Relaxed structures from a DFT study of an adatom of O on free-standing monolayer 1T-SnS2

They can include metastable forms and reference structures, such as a clean host or a free molecule. Learned potentials proposed many of the starting structures, and made any amorphous part.

A slab (OS72Sn36, charge -2), relaxed in r2SCAN+rVV10:
109
Lattice="21.931 0 0 -10.9655 18.9928 0 0 0 19" pbc="T T F"
S 3.681 4.225 7.818
S 7.288 4.212 7.824
S 10.99 4.213 7.824
S 14.598 4.226 7.817
S -0.003 4.261 7.808
S 18.283 4.261 7.807
S 5.487 7.349 7.792
S 12.792 7.35 7.791
S -1.826 7.399 7.788
S 1.832 7.411 7.792
S 9.139 7.364 7.801
S 16.447 7.41 7.791
S 7.325 10.547 7.812
S 10.952 10.547 7.811
S -3.675 10.602 7.811
S 0.023 10.602 7.813
S 3.641 10.589 7.813
S 14.636 10.589 7.811
S 1.814 1.024 7.907
S 5.461 1.032 7.886
S 9.139 1.014 7.864
S 12.817 1.032 7.886
S 16.464 1.025 7.906
S 20.106 1.1 7.904
S -5.495 13.726 7.867
S -1.826 13.742 7.857
S 1.842 13.726 7.869
S 5.49 13.75 7.904
S 9.138 13.674 7.908
S 12.786 13.751 7.903
S -7.377 16.901 7.943
S -3.652 16.903 7.883
S -0.001 16.904 7.884
S 3.724 16.901 7.943
S 7.409 16.89 8.135
S 10.866 16.89 8.136
Sn 7.31 0.003 9.349
Sn 10.969 0.003 9.35
Sn -1.826 3.236 9.291
Sn 1.838 3.218 9.308
Sn 5.485 3.164 9.315
Sn 9.139 3.159 9.312
Sn 12.794 3.164 9.315
Sn 16.441 3.218 9.308
Sn 3.657 6.342 9.267
Sn 7.31 6.314 9.276
Sn 10.968 6.314 9.276
Sn 14.621 6.343 9.266
Sn -3.657 6.371 9.259
Sn 0.004 6.371 9.259
Sn -5.482 9.514 9.27
Sn -1.827 9.524 9.271
Sn 1.829 9.514 9.272
Sn 5.472 9.472 9.27
Sn 9.139 9.46 9.279
Sn 12.806 9.473 9.269
Sn 7.285 12.589 9.335
Sn 10.992 12.589 9.335
Sn -7.311 12.661 9.325
Sn -3.655 12.678 9.315
Sn 0.002 12.678 9.317
Sn 3.657 12.661 9.327
Sn -1.826 15.837 9.346
Sn 3.651 0.004 9.401
Sn 14.628 0.004 9.401
Sn 0.021 0.1 9.425
Sn 18.258 0.1 9.422
Sn -5.488 15.833 9.367
Sn 1.835 15.834 9.369
Sn 9.138 15.624 9.538
Sn 5.495 15.817 9.467
Sn 12.782 15.818 9.467
S -1.826 5.345 10.738
S 1.833 5.348 10.749
S 16.446 5.348 10.748
S 3.632 8.428 10.742
S 7.322 8.403 10.742
S 10.957 8.404 10.742
S 14.646 8.428 10.74
S -3.673 8.453 10.739
S 0.019 8.453 10.74
S 3.662 2.136 10.806
S 7.291 2.105 10.8
S 10.988 2.106 10.8
S 14.617 2.136 10.806
S 0.003 2.257 10.819
S 18.276 2.257 10.818
S 5.479 5.287 10.752
S 9.14 5.303 10.759
S 12.8 5.287 10.751
S 9.139 11.528 10.778
S -5.479 11.602 10.771
S -1.827 11.634 10.773
S 1.825 11.602 10.773
S 5.453 11.555 10.784
S 12.824 11.556 10.782
S -3.634 14.755 10.814
S -0.02 14.755 10.815
S -1.826 17.946 10.818
S -5.475 17.964 10.844
S 1.822 17.965 10.844
S 7.247 14.585 10.901
S 11.029 14.586 10.901
S -7.305 14.73 10.857
S 3.651 14.73 10.858
S -9.141 17.963 10.905
S 5.489 17.963 10.904
S 9.138 18.474 11.119
O 9.136 16.894 11.212

A slab (OS72Sn36, charge -2), relaxed in r2SCAN+rVV10:
109
Lattice="21.931 0 0 -10.9655 18.9928 0 0 0 19" pbc="T T F"
S 5.525 1.074 7.839
S 9.133 1.081 7.81
S 12.821 1.072 7.817
S 3.67 4.239 7.845
S 7.342 4.215 7.823
S 10.985 4.234 7.834
S 1.839 7.373 7.83
S 5.482 7.402 7.814
S 9.183 7.407 7.832
S -3.66 10.521 7.844
S -0.024 10.537 7.82
S 3.654 10.518 7.797
S 7.317 10.557 7.824
S -1.832 13.713 7.813
S 1.789 13.712 7.791
S 5.484 13.696 7.805
S -3.673 16.883 7.828
S -0.013 16.863 7.793
S 3.625 16.877 7.805
S 1.848 1.08 7.935
S 16.453 1.066 7.892
S -0.001 4.183 7.913
S 14.662 4.192 7.873
S 18.307 4.18 7.944
S -1.849 7.372 7.869
S 12.79 7.408 7.854
S 16.483 7.376 7.87
S 10.985 10.563 7.873
S 14.612 10.569 7.871
S -5.522 13.734 7.864
S 9.135 13.745 7.896
S 12.792 13.773 7.936
S -7.33 16.872 7.912
S 7.279 16.85 7.891
S 20.177 0.969 8.134
S 10.917 16.986 8.141
Sn 7.343 0.008 9.293
Sn 10.962 -0.001 9.274
Sn 5.522 3.19 9.311
Sn 9.16 3.178 9.295
Sn 12.803 3.171 9.313
Sn 0.008 6.333 9.337
Sn 7.332 6.345 9.299
Sn 10.979 6.34 9.312
Sn 14.627 6.331 9.335
Sn 3.678 6.358 9.298
Sn -5.483 9.495 9.33
Sn -1.833 9.491 9.313
Sn 1.821 9.49 9.283
Sn 5.48 9.495 9.279
Sn 9.146 9.503 9.316
Sn 12.798 9.501 9.334
Sn 3.629 12.641 9.261
Sn 7.278 12.636 9.303
Sn -3.662 12.658 9.31
Sn -0.016 12.652 9.274
Sn -5.478 15.833 9.331
Sn -1.836 15.824 9.277
Sn 1.798 15.816 9.259
Sn 5.428 15.794 9.285
Sn 3.613 18.978 9.299
Sn 3.736 0.018 9.359
Sn 1.884 3.228 9.361
Sn 16.455 3.162 9.392
Sn -3.65 6.324 9.363
Sn -7.312 12.669 9.356
Sn 10.969 12.668 9.389
Sn 9.072 15.764 9.413
Sn 7.22 18.962 9.4
Sn -1.805 3.161 9.472
Sn -9.132 15.848 9.472
Sn 0.182 0.109 9.562
S 1.794 11.598 10.745
S -0.01 14.762 10.739
S 3.596 14.759 10.739
S 1.798 17.908 10.749
S 7.351 2.12 10.765
S 10.966 2.123 10.762
S 14.603 2.087 10.797
S 3.721 2.162 10.807
S 1.893 5.33 10.804
S 5.489 5.303 10.772
S 9.171 5.271 10.772
S 12.772 5.27 10.793
S 16.463 5.272 10.835
S -3.648 8.448 10.803
S 10.971 8.442 10.79
S -0.003 8.471 10.783
S 3.67 8.455 10.758
S 7.299 8.471 10.767
S 14.617 8.464 10.804
S -5.494 11.601 10.802
S -1.809 11.597 10.769
S 5.463 11.575 10.751
S 9.091 11.601 10.801
S 12.818 11.588 10.83
S 7.197 14.683 10.809
S -3.648 14.793 10.777
S -5.395 17.942 10.798
S -1.827 17.929 10.754
S 5.338 17.882 10.801
S 18.251 2.103 10.896
S 0.139 2.257 10.924
S -1.833 5.308 10.861
S -7.271 14.765 10.852
S 10.938 14.773 10.903
S -8.96 17.969 10.926
S 8.667 17.662 11.107
O 10.014 18.491 11.209

A slab (OS72Sn36), relaxed in r2SCAN+rVV10:
109
Lattice="21.931 0 0 -10.9655 18.9928 0 0 0 19" pbc="T T F"
S 9.148 13.677 7.524
S 11.02 16.876 7.504
S 9.15 7.347 7.632
S -1.835 7.405 7.613
S 1.841 7.373 7.6
S 5.488 7.351 7.619
S 12.8 7.359 7.648
S 16.445 7.391 7.65
S 3.661 10.527 7.572
S 7.318 10.518 7.579
S 10.973 10.521 7.585
S -3.66 10.568 7.601
S 0.001 10.564 7.578
S 14.621 10.55 7.602
S -5.481 13.735 7.606
S -1.831 13.742 7.611
S 1.82 13.729 7.587
S 5.476 13.679 7.554
S 12.805 13.702 7.565
S -7.299 16.899 7.619
S 7.268 16.871 7.581
S 1.779 1.042 7.672
S 5.473 1.049 7.666
S 9.159 1.049 7.695
S -0.013 4.212 7.67
S 3.637 4.188 7.662
S 7.318 4.193 7.664
S 10.994 4.186 7.706
S -3.652 16.899 7.651
S 0.006 16.905 7.668
S 3.637 16.921 7.661
S 12.857 1.05 7.771
S 19.995 1.1 7.838
S 14.642 4.185 7.754
S 18.257 4.242 7.773
S 16.583 1.048 7.988
Sn 9.178 15.825 8.944
Sn 1.833 9.502 9.046
Sn 3.645 12.63 9.033
Sn 7.328 12.646 9.023
Sn 10.964 12.654 9.022
Sn 5.455 15.743 9.039
Sn 12.79 15.813 9.024
Sn 5.472 3.152 9.127
Sn 3.656 6.312 9.096
Sn 7.312 6.313 9.104
Sn 10.969 6.317 9.129
Sn -3.645 6.387 9.136
Sn 0.021 6.381 9.08
Sn 14.618 6.363 9.143
Sn -5.485 9.518 9.079
Sn -1.819 9.521 9.056
Sn 5.49 9.479 9.058
Sn 9.142 9.478 9.061
Sn 12.79 9.502 9.076
Sn -7.312 12.666 9.057
Sn -3.655 12.674 9.068
Sn 0.003 12.667 9.053
Sn -5.488 15.831 9.095
Sn -1.827 15.831 9.11
Sn 1.833 15.813 9.102
Sn 10.874 18.894 9.103
Sn -7.352 18.989 9.113
Sn -3.666 18.99 9.137
Sn 1.805 3.132 9.152
Sn 9.139 3.154 9.153
Sn 12.8 3.151 9.228
Sn -1.775 3.263 9.206
Sn 0.014 18.984 9.175
Sn 16.415 3.222 9.289
Sn 7.43 18.721 9.283
Sn 3.695 18.953 9.274
O 9.233 17.713 9.867
S 3.658 8.445 10.527
S 7.313 8.44 10.539
S 0.027 8.492 10.528
S -5.489 11.628 10.535
S -1.821 11.622 10.526
S 1.832 11.595 10.511
S 5.498 11.602 10.497
S 9.145 11.6 10.499
S 12.776 11.628 10.518
S 3.649 14.683 10.526
S -7.335 14.769 10.526
S 7.37 14.768 10.46
S 10.941 14.784 10.466
S -9.226 17.885 10.549
S -0.019 2.034 10.624
S 3.642 2.089 10.601
S 7.297 2.101 10.606
S 1.823 5.284 10.568
S 5.48 5.271 10.576
S 9.133 5.277 10.596
S 12.795 5.299 10.629
S -1.751 5.44 10.607
S -3.646 8.503 10.558
S 10.964 8.451 10.552
S 14.607 8.493 10.566
S -3.663 14.768 10.557
S 0.003 14.752 10.554
S 5.458 17.671 10.642
S -5.523 17.926 10.58
S -1.842 17.921 10.606
S 1.822 17.886 10.648
S 10.952 2.098 10.654
S 14.62 2.095 10.743
S 16.43 5.411 10.657
S 18.355 2.774 11
S 18.675 0.859 11.496

A slab (OS72Sn36), relaxed in HSE06:
109
Lattice="21.9573 0 0 -10.9787 19.0156 0 0 0 19" pbc="T T F"
S 9.155 13.702 7.524
S 11.028 16.896 7.503
S -1.84 7.41 7.608
S 1.838 7.381 7.59
S 5.493 7.361 7.605
S 9.162 7.356 7.618
S 12.817 7.365 7.64
S 16.465 7.395 7.647
S 3.664 10.543 7.562
S 7.325 10.535 7.569
S 10.985 10.536 7.572
S -3.666 10.579 7.586
S 0 10.576 7.565
S 14.637 10.561 7.588
S 1.824 13.748 7.582
S 5.482 13.705 7.559
S 12.817 13.719 7.553
S -5.489 13.751 7.589
S -1.832 13.76 7.596
S -7.311 16.92 7.606
S -3.656 16.92 7.636
S 7.273 16.9 7.605
S 1.778 1.044 7.667
S 9.173 1.05 7.687
S 5.48 1.05 7.651
S -0.017 4.214 7.672
S 3.64 4.192 7.65
S 7.328 4.198 7.65
S 11.011 4.189 7.701
S 0.009 16.927 7.665
S 3.643 16.942 7.674
S 12.878 1.049 7.78
S 14.662 4.187 7.762
S 18.278 4.239 7.788
S 20.014 1.101 7.854
S 16.607 1.049 8.018
Sn 9.189 15.848 8.94
Sn -1.823 9.532 9.028
Sn 1.834 9.513 9.019
Sn 5.496 9.491 9.03
Sn 9.152 9.49 9.032
Sn 12.805 9.514 9.048
Sn 3.648 12.645 9.014
Sn -7.322 12.681 9.025
Sn -3.661 12.689 9.034
Sn 0.001 12.681 9.024
Sn 7.336 12.663 9.006
Sn 10.976 12.67 8.996
Sn 5.459 15.763 9.043
Sn 12.805 15.832 8.998
Sn 1.809 3.136 9.131
Sn 5.48 3.156 9.096
Sn 9.15 3.158 9.127
Sn 3.661 6.32 9.067
Sn 7.32 6.321 9.073
Sn 10.981 6.325 9.104
Sn -3.65 6.393 9.123
Sn 0.019 6.387 9.06
Sn 14.634 6.37 9.127
Sn -5.492 9.529 9.051
Sn -1.83 15.85 9.082
Sn 1.834 15.831 9.088
Sn -5.495 15.85 9.063
Sn 10.888 18.916 9.089
Sn -7.361 19.012 9.084
Sn -3.67 19.013 9.108
Sn 12.814 3.155 9.217
Sn -1.774 3.263 9.206
Sn 0.013 19.007 9.159
Sn 16.433 3.227 9.293
Sn 7.442 18.746 9.302
Sn 3.698 18.974 9.278
O 9.251 17.737 9.849
S 7.38 14.779 10.438
S 10.96 14.799 10.433
S 1.829 5.29 10.528
S 5.487 5.277 10.53
S 7.321 8.449 10.494
S -3.651 8.518 10.519
S 0.025 8.504 10.487
S 3.662 8.454 10.482
S 10.976 8.463 10.509
S 14.623 8.508 10.527
S -5.496 11.643 10.488
S -1.826 11.636 10.479
S 1.83 11.607 10.47
S 5.503 11.612 10.459
S 9.157 11.611 10.459
S 12.792 11.642 10.473
S 3.645 14.695 10.501
S -7.342 14.786 10.48
S -3.67 14.784 10.51
S -0.003 14.767 10.514
S -9.232 17.907 10.511
S -5.529 17.947 10.533
S -0.01 2.038 10.595
S 3.651 2.091 10.558
S 7.303 2.104 10.561
S 10.959 2.101 10.62
S 9.14 5.284 10.553
S 12.805 5.309 10.595
S -1.751 5.448 10.579
S 16.446 5.42 10.632
S 5.456 17.687 10.635
S -1.849 17.941 10.565
S 1.816 17.905 10.623
S 14.631 2.103 10.725
S 18.382 2.78 10.985
S 18.686 0.868 11.497

A slab (OS72Sn36, charge +2), relaxed in HSE06:
109
Lattice="21.9573 0 0 -10.9787 19.0156 0 0 0 19" pbc="T T F"
S 7.369 16.81 7.626
S 3.622 16.867 7.631
S 9.135 1.051 7.742
S 12.788 1.076 7.689
S 16.481 1.137 7.679
S 14.566 4.294 7.704
S 9.18 13.574 7.659
S 1.807 13.688 7.724
S 5.502 13.685 7.706
S -0.039 16.879 7.71
S 5.484 1.037 7.796
S 3.674 4.229 7.796
S 7.322 4.221 7.77
S 10.963 4.235 7.758
S 1.813 7.373 7.823
S 5.494 7.383 7.78
S 9.156 7.384 7.788
S 12.813 7.4 7.831
S -0.027 10.519 7.809
S 3.656 10.533 7.765
S 7.324 10.517 7.758
S 11.003 10.53 7.824
S -5.513 13.71 7.849
S -1.861 13.695 7.786
S -3.697 16.876 7.786
S 1.838 1.04 7.89
S -0.04 4.202 7.939
S -1.854 7.338 7.909
S 16.49 7.351 7.905
S -3.673 10.523 7.862
S 14.64 10.542 7.876
S 12.8 13.744 7.877
S -7.366 16.886 7.878
S 18.362 4.113 8.036
S 10.909 17.012 8.029
S 20.214 1.076 8.06
Sn 7.19 18.882 8.874
Sn 9.18 15.569 9.022
Sn 16.29 3.292 9.102
Sn 1.784 15.81 9.133
Sn 5.409 15.787 9.099
Sn 3.564 18.971 9.091
Sn 5.526 3.164 9.24
Sn 9.143 3.157 9.214
Sn 12.755 3.167 9.188
Sn 7.323 6.327 9.238
Sn 1.825 9.495 9.249
Sn 5.486 9.487 9.228
Sn 9.147 9.476 9.25
Sn -0.019 12.65 9.223
Sn 3.627 12.639 9.184
Sn 7.296 12.604 9.178
Sn -1.851 15.82 9.209
Sn -3.655 18.997 9.223
Sn -0.04 18.987 9.163
Sn 1.922 3.22 9.295
Sn 0.025 6.346 9.339
Sn 10.965 6.331 9.253
Sn 3.683 6.355 9.254
Sn 14.609 6.375 9.304
Sn -5.485 9.499 9.337
Sn -1.832 9.493 9.314
Sn 12.811 9.487 9.313
Sn 11.021 12.599 9.284
Sn -7.307 12.657 9.322
Sn -3.663 12.657 9.287
Sn -5.488 15.826 9.288
Sn -7.268 19.013 9.309
Sn -3.651 6.338 9.412
Sn -9.128 15.826 9.382
Sn 0.15 0.114 9.507
Sn -1.722 3.172 9.558
S 5.378 17.931 10.478
S 11.002 2.075 10.642
S 14.695 2.074 10.578
S 0.009 14.784 10.642
S 3.649 14.779 10.595
S 7.35 14.886 10.559
S 1.807 17.94 10.583
S 3.742 2.123 10.73
S 7.357 2.095 10.679
S 12.805 5.235 10.689
S 5.513 5.279 10.692
S 9.155 5.258 10.686
S 7.317 8.449 10.69
S 10.963 8.431 10.728
S 3.679 8.472 10.699
S -1.819 11.62 10.729
S 1.832 11.621 10.673
S 5.49 11.647 10.655
S 9.119 11.631 10.675
S -3.646 14.781 10.716
S 10.898 14.765 10.704
S -5.455 17.945 10.728
S -1.821 17.941 10.653
S 16.43 5.199 10.755
S 1.896 5.323 10.751
S 14.631 8.432 10.784
S -3.664 8.453 10.811
S 0.017 8.461 10.755
S -5.483 11.612 10.772
S 12.805 11.599 10.773
S -7.308 14.765 10.787
S -9.086 17.94 10.843
S 0.237 2.229 10.882
S -1.816 5.314 10.885
O 9.714 18.588 11.044
S 8.225 18.971 11.189
S 18.821 1.978 11.374

A slab (OS72Sn36, charge +2), relaxed in HSE06:
109
Lattice="21.9573 0 0 -10.9787 19.0156 0 0 0 19" pbc="T T F"
S 12.845 13.712 7.638
S 11.02 16.984 7.626
S 5.514 1.075 7.75
S 1.937 1.153 7.651
S 12.807 7.382 7.744
S 7.284 10.463 7.698
S 10.96 10.532 7.693
S 14.663 10.538 7.717
S -5.455 13.73 7.731
S 9.06 13.698 7.68
S -7.299 16.928 7.708
S 9.143 1.059 7.774
S 12.784 1.062 7.792
S 7.312 4.231 7.776
S 10.968 4.226 7.766
S 14.642 4.227 7.794
S 3.662 4.256 7.807
S -1.816 7.382 7.84
S 5.469 7.392 7.816
S 9.138 7.372 7.752
S 16.493 7.372 7.787
S -3.628 10.552 7.787
S -1.794 13.727 7.809
S -3.646 16.907 7.765
S 0.012 16.893 7.82
S 16.461 1.066 7.884
S -0.022 4.207 7.864
S 18.319 4.189 7.871
S 1.831 7.402 7.86
S 0.025 10.569 7.854
S 3.672 10.602 7.894
S 1.876 13.737 7.905
S 3.685 16.874 7.936
S 20.053 0.934 8.02
S 5.543 13.84 8.033
S 7.245 16.961 8.056
Sn 9.315 15.795 8.875
Sn 0.209 0.159 9.017
Sn 7.288 12.454 9.099
Sn -7.28 12.65 9.143
Sn 11.051 12.61 9.097
Sn -9.072 15.8 9.105
Sn 3.72 0.01 9.173
Sn 7.324 0.002 9.222
Sn 10.938 0.007 9.25
Sn 5.503 3.178 9.236
Sn 9.142 3.172 9.23
Sn 12.78 3.198 9.237
Sn 7.318 6.324 9.24
Sn 10.977 6.334 9.212
Sn 14.637 6.346 9.225
Sn -5.471 9.497 9.214
Sn 9.164 9.456 9.186
Sn 12.839 9.481 9.169
Sn -3.642 12.668 9.227
Sn -5.455 15.831 9.188
Sn -1.831 15.843 9.248
Sn 14.533 0.049 9.291
Sn 1.861 3.239 9.269
Sn 16.429 3.21 9.305
Sn -3.658 6.344 9.283
Sn 3.661 6.345 9.295
Sn -0.004 6.353 9.307
Sn -1.826 9.509 9.282
Sn 1.82 9.51 9.323
Sn 5.457 9.457 9.292
Sn -0.001 12.676 9.31
Sn 1.796 15.859 9.336
Sn -1.838 3.192 9.371
Sn 3.641 12.678 9.406
Sn 18.109 0.068 9.499
Sn 5.419 15.933 9.555
S 11.044 14.701 10.483
S 10.983 8.483 10.643
S -5.502 11.624 10.648
S 12.821 11.604 10.591
S 9.137 11.682 10.579
S -7.319 14.782 10.602
S -9.263 17.934 10.558
S 0.048 2.052 10.694
S 3.65 2.078 10.663
S 7.306 2.109 10.681
S 10.953 2.13 10.687
S 14.573 2.174 10.727
S 5.498 5.273 10.712
S 9.149 5.293 10.678
S 12.789 5.317 10.678
S 16.449 5.313 10.726
S -3.671 8.461 10.714
S 7.344 8.464 10.68
S 14.636 8.461 10.658
S -1.847 11.623 10.727
S 5.564 11.619 10.748
S -3.675 14.786 10.676
S -5.528 17.944 10.653
S -1.872 17.961 10.696
S 1.746 17.99 10.748
S 18.269 2.172 10.836
S -1.827 5.298 10.776
S 1.836 5.285 10.756
S 3.664 8.446 10.769
S -0.009 8.453 10.76
S 1.816 11.607 10.802
S -0.03 14.793 10.752
S 3.611 14.779 10.881
S 5.257 18.102 10.877
O 8.311 18.132 11.035
S 8.719 16.652 11.185
S 7.16 15.31 11.374

A slab (OS72Sn36, charge +1, net moment 1 μB), relaxed in HSE06:
109
Lattice="21.9573 0 0 -10.9787 19.0156 0 0 0 19" pbc="T T F"
S 9.068 13.685 7.739
S 12.864 13.705 7.727
S 11.124 16.919 7.679
S 9.118 1.064 7.832
S 12.763 1.077 7.82
S 10.951 4.232 7.824
S 9.124 7.374 7.821
S 12.803 7.387 7.809
S -3.618 10.543 7.848
S 7.283 10.469 7.765
S 10.964 10.537 7.762
S 14.67 10.532 7.783
S -5.437 13.725 7.788
S -1.787 13.722 7.849
S -7.264 16.93 7.816
S -3.639 16.905 7.823
S 0.01 16.896 7.841
S 5.461 1.068 7.89
S 16.431 1.1 7.905
S 7.28 4.221 7.871
S 14.635 4.242 7.855
S -1.807 7.378 7.933
S 5.453 7.378 7.9
S 16.494 7.376 7.862
S 0.031 10.558 7.913
S 3.673 10.592 7.943
S 1.875 13.73 7.921
S 3.679 16.883 7.921
S 1.811 1.079 7.987
S -0.015 4.204 8.013
S 3.623 4.218 7.961
S 18.318 4.212 7.971
S 1.827 7.391 7.957
S 5.541 13.828 8.034
S 7.281 16.973 8.046
S 20.025 1.035 8.104
Sn 9.368 15.819 8.875
Sn 9.162 9.466 9.25
Sn 12.838 9.487 9.235
Sn 7.301 12.483 9.155
Sn 11.064 12.621 9.175
Sn -7.271 12.651 9.205
Sn -9.057 15.817 9.21
Sn 10.936 0.008 9.28
Sn 14.537 0.057 9.294
Sn 9.127 3.172 9.296
Sn 12.773 3.202 9.284
Sn 7.306 6.321 9.318
Sn 10.969 6.337 9.272
Sn 14.632 6.35 9.293
Sn -5.469 9.498 9.279
Sn -3.635 12.667 9.274
Sn 0.006 12.677 9.345
Sn -5.451 15.831 9.259
Sn -1.825 15.845 9.284
Sn 1.808 15.865 9.339
Sn -3.664 19.012 9.299
Sn 5.478 3.163 9.37
Sn 16.426 3.218 9.373
Sn -3.662 6.345 9.374
Sn -0.007 6.339 9.423
Sn 3.649 6.329 9.399
Sn -1.822 9.504 9.35
Sn 1.824 9.507 9.392
Sn 5.459 9.463 9.351
Sn 3.649 12.689 9.423
Sn -7.29 19.001 9.368
Sn 0.082 0.057 9.476
Sn 18.131 0.106 9.479
Sn 1.828 3.191 9.471
Sn 20.112 3.183 9.502
Sn 5.439 15.947 9.518
S 9.141 11.674 10.641
S 11.03 14.698 10.563
S 10.954 2.126 10.732
S 9.149 5.296 10.745
S 12.778 5.316 10.735
S 7.342 8.472 10.745
S 10.979 8.479 10.704
S 14.63 8.463 10.724
S -5.487 11.615 10.706
S 12.827 11.592 10.663
S -7.288 14.739 10.676
S -3.649 14.777 10.726
S -1.841 17.956 10.74
S 7.327 2.106 10.771
S 14.556 2.166 10.766
S 5.507 5.288 10.816
S 16.423 5.32 10.804
S -3.675 8.472 10.788
S -0.007 8.47 10.843
S 3.673 8.468 10.842
S -1.835 11.63 10.776
S 1.829 11.626 10.84
S 5.564 11.645 10.788
S -0.009 14.8 10.774
S -9.028 17.813 10.813
S -5.454 17.924 10.758
S 1.76 17.991 10.756
S 3.679 2.087 10.851
S 18.212 2.167 10.919
S -1.855 5.321 10.886
S 1.841 5.315 10.888
S 3.627 14.801 10.872
S 5.268 18.099 10.851
S 0.01 2.188 10.961
O 8.23 18.104 11.08
S 8.704 16.644 11.186
S 7.165 15.255 11.321

A slab (OS72Sn36, charge +1, net moment 1 μB), relaxed in HSE06:
109
Lattice="21.9573 0 0 -10.9787 19.0156 0 0 0 19" pbc="T T F"
S 1.881 1.105 7.688
S 5.513 1.074 7.725
S 9.154 1.067 7.748
S 12.808 7.395 7.747
S 10.983 10.545 7.724
S 14.658 10.549 7.731
S -5.459 13.723 7.724
S 9.14 13.671 7.682
S 12.832 13.715 7.693
S -7.284 16.903 7.694
S -3.632 16.904 7.732
S 11.002 16.898 7.702
S 12.798 1.069 7.78
S 16.44 1.081 7.841
S -0.022 4.194 7.845
S 3.653 4.242 7.781
S 7.316 4.24 7.758
S 10.972 4.236 7.759
S 14.629 4.239 7.779
S 18.312 4.201 7.843
S -1.816 7.376 7.812
S 1.829 7.388 7.817
S 5.483 7.406 7.791
S 9.141 7.4 7.757
S 16.487 7.383 7.774
S -3.632 10.551 7.766
S 0.021 10.559 7.8
S 3.671 10.579 7.816
S 7.308 10.572 7.78
S -1.799 13.727 7.766
S 1.858 13.742 7.812
S 5.512 13.779 7.843
S 0.024 16.903 7.775
S 3.692 16.915 7.844
S 20.074 0.971 7.972
S 7.369 17.004 7.969
Sn 0.151 0.013 9.084
Sn 9.219 15.717 9.073
Sn -9.089 15.819 9.13
Sn 7.333 0.002 9.187
Sn 10.954 0.006 9.218
Sn 1.849 3.184 9.245
Sn 5.499 3.18 9.206
Sn 9.141 3.181 9.209
Sn 12.78 3.193 9.229
Sn 7.319 6.346 9.223
Sn 10.971 6.351 9.208
Sn 14.627 6.367 9.217
Sn -5.474 9.507 9.205
Sn -1.817 9.508 9.245
Sn 9.151 9.505 9.205
Sn 12.821 9.506 9.185
Sn 11.017 12.639 9.151
Sn -7.288 12.663 9.162
Sn -3.638 12.671 9.201
Sn 0.012 12.676 9.245
Sn 7.321 12.663 9.243
Sn -5.455 15.837 9.163
Sn -1.816 15.844 9.206
Sn -7.262 19.012 9.154
Sn 14.56 0.021 9.272
Sn -1.834 3.176 9.342
Sn 16.417 3.236 9.271
Sn -3.657 6.347 9.259
Sn 0.005 6.342 9.278
Sn 3.668 6.346 9.253
Sn 1.837 9.511 9.264
Sn 5.494 9.509 9.252
Sn 3.665 12.682 9.277
Sn 1.829 15.85 9.259
Sn 5.487 15.858 9.34
Sn 18.124 0.109 9.395
O 9.774 17.612 10.498
S 3.667 2.085 10.643
S 7.312 2.108 10.65
S 10.986 8.47 10.649
S -5.482 11.627 10.642
S 9.183 11.638 10.641
S 12.827 11.63 10.621
S -7.302 14.787 10.608
S -3.656 14.791 10.643
S 11.007 14.778 10.576
S -9.117 17.948 10.58
S -5.482 17.949 10.623
S 0.011 2.005 10.691
S 10.956 2.123 10.668
S 14.596 2.145 10.703
S -1.824 5.294 10.744
S 1.836 5.264 10.714
S 5.496 5.276 10.68
S 9.147 5.291 10.664
S 12.795 5.307 10.667
S 16.437 5.334 10.704
S -3.659 8.463 10.689
S 0.005 8.456 10.714
S 3.669 8.453 10.709
S 7.334 8.459 10.68
S 14.635 8.476 10.656
S -1.828 11.626 10.683
S 1.834 11.625 10.714
S 5.514 11.635 10.713
S -0.004 14.794 10.689
S 3.659 14.79 10.743
S 7.426 14.844 10.685
S -1.848 17.96 10.658
S 1.773 17.971 10.705
S 18.218 2.232 10.796
S 5.35 17.98 10.796
S 8.615 18.247 11.318
